Relaxed crystal structures

KLiGdF5 (P21/c), relaxed in r2SCAN:
{"group": "P2_1/c", "cell": {"a": 6.542, "b": 11.751, "c": 6.339, "beta": 113.43}, "sites": [["K", "4e", 0.0559, 0.151, 0.0408], ["Li", "4e", 0.4398, 0.7439, 0.5392], ["Gd", "4e", 0.3173, 0.5033, 0.1797], ["F", "4e", 0.0426, 0.5086, 0.822], ["F", "4e", 0.2779, 0.7002, 0.2212], ["F", "4e", 0.2901, 0.1762, 0.7884], ["F", "4e", 0.3344, 0.5367, 0.5494], ["F", "4e", 0.4591, 0.1072, 0.4605]]}

K2GdBr5 (Pnma), relaxed in r2SCAN:
{"group": "Pnma", "cell": {"a": 13.313, "b": 9.071, "c": 8.423}, "sites": [["K", "8d", 0.6715, 0.4943, 0.5617], ["Gd", "4c", 0.5055, 0.25, 0.0773], ["Br", "4c", 0.9917, 0.75, 0.9244], ["Br", "4c", 0.7959, 0.25, 0.3431], ["Br", "4c", 0.682, 0.25, 0.8814], ["Br", "8d", 0.5732, 0.5451, 0.1687]]}

K3GdBr6 (P21/c), relaxed in r2SCAN:
{"group": "P2_1/n", "cell": {"a": 7.716, "b": 8.391, "c": 11.236, "beta": 91.49}, "sites": [["Gd", "2a", 0, 0, 0], ["K", "2d", 0, 0, 0.5], ["K", "4e", 0.5346, 0.9134, 0.2447], ["Br", "4e", 0.136, 0.0544, 0.2329], ["Br", "4e", 0.7013, 0.1745, 0.0589], ["Br", "4e", 0.1624, 0.2856, 0.9249]]}

KGd(CO3)2 (C2/c), relaxed in r2SCAN:
{"group": "C2/c", "cell": {"a": 8.249, "b": 9.301, "c": 7.186, "beta": 99.92}, "sites": [["K", "4e", 0, 0.502, 0.25], ["Gd", "4e", 0, 0.1091, 0.25], ["C", "8f", 0.8614, 0.2166, 0.8797], ["O", "8f", 0.8613, 0.0761, 0.885], ["O", "8f", 0.967, 0.2811, 0.0041], ["O", "8f", 0.76, 0.2861, 0.7608]]}

KGd(CO3)2 (C2/c), relaxed in r2SCAN:
{"group": "C2/c", "cell": {"a": 8.461, "b": 9.68, "c": 6.962, "beta": 110.53}, "sites": [["K", "4e", 0, 0.1261, 0.25], ["Gd", "4e", 0, 0.5968, 0.25], ["C", "8f", 0.2331, 0.3777, 0.2599], ["O", "8f", 0.088, 0.3834, 0.1094], ["O", "8f", 0.1729, 0.2276, 0.715], ["O", "8f", 0.2291, 0.0191, 0.6171]]}

KGdSiO4 (Pnma), relaxed in r2SCAN:
{"group": "Pnma", "cell": {"a": 11.495, "b": 6.679, "c": 5.418}, "sites": [["K", "4a", 0, 0, 0], ["Gd", "4c", 0.2139, 0.25, 0.4841], ["Si", "4c", 0.3856, 0.25, 0.042], ["O", "4c", 0.0235, 0.25, 0.3875], ["O", "4c", 0.3651, 0.25, 0.7474], ["O", "8d", 0.1809, 0.5598, 0.6792]]}

KGd(CO3)2 (Pmc21), relaxed in r2SCAN:
{"group": "Pmc2_1", "cell": {"a": 4.998, "b": 8.009, "c": 6.313}, "sites": [["Gd", "2a", 0, 0.1778, 0.757], ["K", "2b", 0.5, 0.333, 0.2468], ["C", "2a", 0, 0.497, 0.9289], ["C", "2b", 0.5, 0.9645, 0.0672], ["O", "2a", 0, 0.6562, 0.9607], ["O", "4c", 0.2185, 0.4151, 0.9073], ["O", "2b", 0.5, 0.8206, 0.1534], ["O", "4c", 0.2718, 0.0347, 0.0296]]}

KGd(CO3)2 (R-3), relaxed in r2SCAN:
{"group": "R-3", "cell": {"a": 5.264, "c": 18.015}, "sites": [["K", "3a", 0, 0, 0], ["Gd", "3b", 0, 0, 0.5], ["C", "6c", 0, 0, 0.2404], ["O", "18f", 0.2099, 0.9423, 0.2408]]}
